Relaxed crystal structures

HoTi2Al (P63/mmc), relaxed in r2SCAN:
{"group": "P6_3/mmc", "cell": {"a": 4.507, "c": 9.856}, "sites": [["Ho", "2c", "1/3", "2/3", 0.25], ["Ti", "4f", "1/3", "2/3", 0.5701], ["Al", "2a", 0, 0, 0]]}

HoTi2Al (Cmcm), relaxed in r2SCAN:
{"group": "Cmcm", "cell": {"a": 3.629, "b": 20.853, "c": 4.44}, "sites": [["Ti", "4c", 0, 0.0578, 0.25], ["Ti", "4c", 0.5, 0.0455, 0.75], ["Al", "4c", 0, 0.1485, 0.75], ["Ho", "4c", 0.5, 0.1957, 0.25]]}

HoTi2Al (I4/mmm), relaxed in r2SCAN:
{"group": "I4/mmm", "cell": {"a": 3.996, "c": 41.508}, "sites": [["Ho", "4e", 0, 0, 0.1721], ["Ho", "4e", 0, 0, 0.2751], ["Ti", "4c", 0, 0.5, 0], ["Ti", "4e", 0, 0, 0.0494], ["Ti", "8g", 0, 0.5, 0.0989], ["Al", "4e", 0, 0, 0.3529], ["Al", "4e", 0, 0, 0.4498]]}

HoTi2Al (Cmmm), relaxed in r2SCAN:
{"group": "Cmmm", "cell": {"a": 4.077, "b": 101.011, "c": 4}, "sites": [["Ti", "2b", 0.5, 0, 0], ["Ti", "2d", 0, 0, 0.5], ["Al", "4i", 0, 0.0201, 0], ["Ti", "4j", 0.5, 0.02, 0.5], ["Ti", "4i", 0.5, 0.0401, 0], ["Ti", "4j", 0, 0.0401, 0.5], ["Al", "4i", 0, 0.0602, 0], ["Ti", "4j", 0.5, 0.0602, 0.5], ["Ti", "4i", 0.5, 0.0802, 0], ["Ti", "4j", 0, 0.0802, 0.5], ["Al", "4i", 0, 0.1008, 0], ["Ti", "4j", 0.5, 0.1003, 0.5], ["Ti", "4i", 0.5, 0.1206, 0], ["Ti", "4j", 0, 0.1205, 0.5], ["Al", "4i", 0, 0.1403, 0], ["Ho", "4j", 0.5, 0.1502, 0.5], ["Ho", "4i", 0, 0.1721, 0], ["Ho", "4j", 0.5, 0.1915, 0.5], ["Ho", "4i", 0, 0.2105, 0], ["Ho", "4j", 0.5, 0.2324, 0.5], ["Al", "4i", 0, 0.2423, 0]]}

HoTi2Al (R-3m), relaxed in r2SCAN:
{"group": "R-3m", "cell": {"a": 5.779, "c": 85.167}, "sites": [["Al", "6c", "2/3", "1/3", 0.0136], ["Ti", "18h", 0.1708, 0.8292, 0.0133], ["Al", "6c", "1/3", "2/3", 0.0404], ["Ti", "18h", 0.8302, 0.1698, 0.0412], ["Ti", "6c", "2/3", "1/3", 0.0682], ["Ti", "18h", 0.1739, 0.8261, 0.0672], ["Al", "18h", 0.8362, 0.1638, 0.0943], ["Ho", "6c", "1/3", "2/3", 0.1052], ["Ho", "6c", 0, 0, 0.1257], ["Ho", "6c", "2/3", "1/3", 0.1255], ["Ho", "6c", "1/3", "2/3", 0.1468], ["Ho", "6c", 0, 0, 0.1668]]}

HoTi2Al (P-1), relaxed in r2SCAN:
{"group": "P-1", "cell": {"a": 5.765, "b": 5.779, "c": 55.085, "alpha": 87.67, "beta": 92.44, "gamma": 119.83}, "sites": [["Al", "2i", 0.3393, 0.6611, 0.021], ["Ti", "2i", 0.8359, 0.6526, 0.0211], ["Ti", "2i", 0.3453, 0.1629, 0.0209], ["Ti", "2i", 0.8358, 0.1637, 0.021], ["Al", "2i", 0.6835, 0.3166, 0.063], ["Ti", "2i", 0.1868, 0.3247, 0.0629], ["Ti", "2i", 0.6775, 0.8146, 0.0631], ["Ti", "2i", 0.187, 0.8138, 0.0631], ["Al", "2i", 0.362, 0.6381, 0.105], ["Ti", "2i", 0.8585, 0.6296, 0.1053], ["Ti", "2i", 0.3676, 0.1395, 0.1049], ["Ti", "2i", 0.8581, 0.1404, 0.1049], ["Al", "2i", 0.7059, 0.2932, 0.1471], ["Ti", "2i", 0.2087, 0.3, 0.1467], ["Ti", "2i", 0.7, 0.7907, 0.1473], ["Ti", "2i", 0.2095, 0.7898, 0.1473], ["Al", "2i", 0.3834, 0.6114, 0.189], ["Ti", "2i", 0.8806, 0.6034, 0.1902], ["Ti", "2i", 0.3885, 0.1111, 0.1888], ["Ti", "2i", 0.8782, 0.1132, 0.1886], ["Al", "2i", 0.7243, 0.2599, 0.2311], ["Ti", "2i", 0.2215, 0.2588, 0.2297], ["Ti", "2i", 0.7204, 0.7587, 0.2318], ["Ti", "2i", 0.2282, 0.7542, 0.2322], ["Al", "2i", 0.4034, 0.5721, 0.2733], ["Al", "2i", 0.8979, 0.5724, 0.2739], ["Ti", "2i", 0.4007, 0.0794, 0.2722], ["Ti", "2i", 0.9051, 0.0775, 0.2715], ["Ho", "2i", 0.2434, 0.7081, 0.3223], ["Ho", "2i", 0.9113, 0.042, 0.3251], ["Ho", "2i", 0.5807, 0.3818, 0.322], ["Ho", "2i", 0.2647, 0.0311, 0.376], ["Ho", "2i", 0.9146, 0.3559, 0.3761], ["Ho", "2i", 0.5892, 0.7052, 0.3761], ["Al", "2i", 0.608, 0.019, 0.4238], ["Ho", "2i", 0.9546, 0.7038, 0.4294], ["Ho", "2i", 0.2701, 0.3327, 0.4294], ["Al", "2i", 0.1473, 0.0055, 0.48], ["Ho", "2i", 0.502, 0.7036, 0.4741], ["Ho", "2i", 0.8063, 0.3104, 0.474]]}

HoTi2Al (P-1), no spin, relaxed in r2SCAN:
{"group": "P-1", "cell": {"a": 5.683, "b": 5.729, "c": 49.995, "alpha": 91.53, "beta": 91.71, "gamma": 88.81}, "sites": [["Ti", "2i", 0.2499, 0.2501, 0], ["Ti", "2i", 0.2501, 0.7501, 0], ["Al", "2i", 0.0105, 0.0093, 0.0405], ["Al", "2i", 0.5105, 0.5091, 0.0405], ["Ti", "2i", 0.5105, 0.009, 0.0405], ["Ti", "2i", 0.0105, 0.5093, 0.0405], ["Ti", "2i", 0.271, 0.2683, 0.0811], ["Ti", "2i", 0.7709, 0.7685, 0.0811], ["Ti", "2i", 0.2708, 0.7683, 0.081], ["Ti", "2i", 0.771, 0.2685, 0.081], ["Al", "2i", 0.0314, 0.0276, 0.1217], ["Al", "2i", 0.5314, 0.5276, 0.1217], ["Ti", "2i", 0.5314, 0.0277, 0.1217], ["Ti", "2i", 0.0315, 0.5275, 0.1217], ["Ti", "2i", 0.2918, 0.2868, 0.1619], ["Ti", "2i", 0.7919, 0.7866, 0.1619], ["Ti", "2i", 0.292, 0.7868, 0.162], ["Ti", "2i", 0.7917, 0.2866, 0.162], ["Al", "2i", 0.0531, 0.0449, 0.2036], ["Al", "2i", 0.5521, 0.5474, 0.2036], ["Ti", "2i", 0.5524, 0.0451, 0.2032], ["Ti", "2i", 0.0526, 0.5471, 0.2032], ["Ti", "2i", 0.3128, 0.305, 0.243], ["Ti", "2i", 0.8129, 0.8054, 0.2436], ["Ti", "2i", 0.3128, 0.8051, 0.2434], ["Ti", "2i", 0.8128, 0.3051, 0.2425], ["Al", "2i", 0.0677, 0.0879, 0.2833], ["Al", "2i", 0.5786, 0.5407, 0.2833], ["Ho", "2i", 0.574, 0.0381, 0.3043], ["Ho", "2i", 0.0832, 0.6, 0.3043], ["Ho", "2i", 0.0878, 0.128, 0.3477], ["Ho", "2i", 0.5915, 0.5296, 0.3476], ["Ho", "2i", 0.5958, 0.0253, 0.3844], ["Ho", "2i", 0.1039, 0.6476, 0.3843], ["Ho", "2i", 0.1054, 0.1486, 0.4207], ["Ho", "2i", 0.6128, 0.5421, 0.4202], ["Ho", "2i", 0.6009, 0.0649, 0.4637], ["Ho", "2i", 0.1322, 0.6502, 0.463], ["Al", "2i", 0.0981, 0.1533, 0.4847], ["Al", "2i", 0.6519, 0.5717, 0.484]]}

HoTi2Al (Pbcm), relaxed in r2SCAN:
{"group": "Pbcm", "cell": {"a": 27.797, "b": 9.887, "c": 4.706}, "sites": [["Ho", "4d", 0.0696, 0.1274, 0.25], ["Ho", "4d", 0.0713, 0.6246, 0.25], ["Ho", "4d", 0.1676, 0.8671, 0.25], ["Ho", "4d", 0.1704, 0.3663, 0.25], ["Ti", "4d", 0.2442, 0.5954, 0.25], ["Ti", "4d", 0.2891, 0.3388, 0.25], ["Ti", "4d", 0.2956, 0.8337, 0.25], ["Ti", "4d", 0.3443, 0.0836, 0.25], ["Ti", "4d", 0.3958, 0.8358, 0.25], ["Ti", "4d", 0.3975, 0.3354, 0.25], ["Ti", "4d", 0.4487, 0.5809, 0.25], ["Ti", "4d", 0.4988, 0.3357, 0.25], ["Al", "4d", 0.0005, 0.8769, 0.25], ["Al", "4d", 0.2418, 0.0859, 0.25], ["Al", "4d", 0.3452, 0.5822, 0.25], ["Al", "4d", 0.4481, 0.0838, 0.25]]}
